Relaxed crystal structures

Y2Hf3N6 (C2/m), relaxed in HSE06:
{"group": "C2/m", "cell": {"a": 5.651, "b": 9.732, "c": 5.814, "beta": 108.89}, "sites": [["Y", "4g", 0, 0.1687, 0], ["Hf", "2c", 0, 0, 0.5], ["Hf", "4h", 0, 0.6634, 0.5], ["N", "4i", 0.2451, 0, 0.2893], ["N", "8j", 0.2712, 0.3232, 0.281]]}

Y4Hf3N8 (P4132), relaxed in HSE06:
{"group": "P4_132", "cell": {"a": 9.436}, "sites": [["Y", "4b", 0.875, 0.875, 0.875], ["Y", "12d", 0.125, 0.1304, 0.3804], ["Hf", "12d", 0.125, 0.8734, 0.1234], ["N", "8c", 0.1242, 0.1242, 0.1242], ["N", "24e", 0.1263, 0.8994, 0.8872]]}

YHf3N5 (Cmcm), relaxed in HSE06:
{"group": "Cmcm", "cell": {"a": 3.177, "b": 10.559, "c": 13.434}, "sites": [["Y", "4c", 0, 0.5217, 0.25], ["Hf", "4a", 0, 0, 0], ["Hf", "8f", 0, 0.266, 0.1145], ["N", "4c", 0, 0.1756, 0.25], ["N", "8f", 0, 0.3661, 0.5489], ["N", "8f", 0, 0.1022, 0.6402]]}

YMgTa2N5 (Cmcm), relaxed in HSE06:
{"group": "Cmcm", "cell": {"a": 3.073, "b": 10.346, "c": 12.946}, "sites": [["Y", "4c", 0, 0.524, 0.25], ["Mg", "4a", 0, 0, 0], ["Ta", "8f", 0, 0.2693, 0.1097], ["N", "4c", 0, 0.1898, 0.25], ["N", "8f", 0, 0.3513, 0.5532], ["N", "8f", 0, 0.1019, 0.6416]]}

Y4Zr3N8 (P4132), relaxed in HSE06:
{"group": "P4_132", "cell": {"a": 9.47}, "sites": [["Y", "4b", 0.875, 0.875, 0.875], ["Y", "12d", 0.125, 0.1294, 0.3794], ["Zr", "12d", 0.125, 0.8725, 0.1225], ["N", "8c", 0.1246, 0.1246, 0.1246], ["N", "24e", 0.1259, 0.8995, 0.8856]]}

Y4Zr3N8 (P4132), relaxed in r2SCAN:
{"group": "P4_132", "cell": {"a": 9.502}, "sites": [["Y", "4b", 0.875, 0.875, 0.875], ["Y", "12d", 0.125, 0.1296, 0.3796], ["Zr", "12d", 0.125, 0.8725, 0.1225], ["N", "8c", 0.1245, 0.1245, 0.1245], ["N", "24e", 0.1258, 0.8992, 0.8853]]}

Lu2Y2Zr3N8 (P41212), relaxed in HSE06:
{"group": "P4_12_12", "cell": {"a": 9.403, "c": 9.409}, "sites": [["Y", "4a", 0.1259, 0.1259, 0], ["Y", "4a", 0.8794, 0.8794, 0], ["Lu", "8b", 0.8755, 0.628, 0.2531], ["Zr", "4a", 0.6228, 0.6228, 0], ["Zr", "8b", 0.8751, 0.3717, 0.9952], ["N", "8b", 0.8756, 0.6237, 0.0006], ["N", "8b", 0.8778, 0.3974, 0.7575], ["N", "8b", 0.6356, 0.6277, 0.7735], ["N", "8b", 0.6487, 0.3839, 0.0003]]}

Y20Zr9N32 (R32), relaxed in HSE06:
{"group": "R32", "cell": {"a": 13.482, "c": 16.6}, "sites": [["Y", "3a", 0, 0, 0], ["Y", "3b", 0, 0, 0.5], ["Y", "9d", 0.2548, 0, 0], ["Y", "9d", 0.4968, 0, 0], ["Y", "9e", 0.4974, 0, 0.5], ["Y", "9e", 0.7567, 0, 0.5], ["Y", "18f", 0.0843, 0.1718, 0.1678], ["Zr", "9d", 0.7454, 0, 0], ["Zr", "18f", 0.9133, 0.8345, 0.3375], ["N", "6c", 0, 0, 0.2535], ["N", "18f", 0.7469, -0.0002, 0.2525], ["N", "18f", 0.4878, 0.7509, 0.2607], ["N", "18f", 0.0814, 0.9119, 0.9179], ["N", "18f", 0.2394, 0.0088, 0.2595], ["N", "18f", 0.1796, 0.333, 0.0724]]}

Y20Hf9N32 (R32), relaxed in HSE06:
{"group": "R32", "cell": {"a": 13.44, "c": 16.574}, "sites": [["Y", "3a", 0, 0, 0], ["Y", "3b", 0, 0, 0.5], ["Y", "9d", 0.2553, 0, 0], ["Y", "9d", 0.4965, 0, 0], ["Y", "9e", 0.4977, 0, 0.5], ["Y", "9e", 0.7576, 0, 0.5], ["Y", "18f", 0.0845, 0.1723, 0.1677], ["Hf", "9d", 0.7453, 0, 0], ["Hf", "18f", 0.914, 0.8348, 0.3371], ["N", "6c", 0, 0, 0.254], ["N", "18f", 0.7473, 0.0002, 0.253], ["N", "18f", 0.4875, 0.7502, 0.2611], ["N", "18f", 0.0805, 0.9106, 0.9183], ["N", "18f", 0.2393, 0.0091, 0.2594], ["N", "18f", 0.1802, 0.3341, 0.0721]]}

Y20Hf9N32 (Cm), relaxed in HSE06:
{"group": "Cm", "cell": {"a": 13.566, "b": 13.43, "c": 9.494, "beta": 90.36}, "sites": [["Y", "2a", 0, 0, 0], ["Y", "2a", 0.0015, 0, 0.4924], ["Y", "2a", 0.2577, 0, 0.4791], ["Y", "2a", 0.2603, 0, 0.017], ["Y", "2a", 0.4966, 0, 0.4785], ["Y", "2a", 0.4994, 0, 0.0125], ["Y", "4b", 0.1267, 0.3782, 0.7548], ["Y", "4b", 0.1282, 0.126, 0.7502], ["Y", "4b", 0.2533, 0.2481, 0.4907], ["Y", "4b", 0.2539, 0.251, 0.0028], ["Y", "4b", 0.3732, 0.3746, 0.2408], ["Y", "4b", 0.3746, 0.3753, 0.7516], ["Y", "4b", 0.4997, 0.2449, 0.487], ["Hf", "2a", 0.7478, 0, 0.494], ["Hf", "4b", 0.1284, 0.1287, 0.2434], ["Hf", "4b", 0.1276, 0.3783, 0.2386], ["Hf", "4b", 0.3783, 0.1221, 0.748], ["Hf", "4b", 0.4971, 0.2436, 0.0064], ["N", "2a", 0.0009, 0, 0.2446], ["N", "2a", 0.0035, 0, 0.7474], ["N", "2a", 0.219, 0, 0.2469], ["N", "2a", 0.2617, 0, 0.7518], ["N", "2a", 0.4943, 0, 0.7497], ["N", "2a", 0.5318, 0, 0.2452], ["N", "2a", 0.7457, 0, 0.2651], ["N", "2a", 0.75, 0, 0.7178], ["N", "4b", 0.0002, 0.2556, 0.7522], ["N", "4b", 0.0139, 0.244, 0.2378], ["N", "4b", 0.1141, 0.3646, 0.0083], ["N", "4b", 0.1263, 0.1267, 0.4862], ["N", "4b", 0.1279, 0.1267, 0.0072], ["N", "4b", 0.1288, 0.3797, 0.4886], ["N", "4b", 0.2342, 0.2568, 0.2457], ["N", "4b", 0.2539, 0.2462, 0.7491], ["N", "4b", 0.372, 0.3776, 0.4925], ["N", "4b", 0.3772, 0.1257, 0.5237], ["N", "4b", 0.3827, 0.1299, 0.9766], ["N", "4b", 0.3918, 0.3598, 0.9983]]}
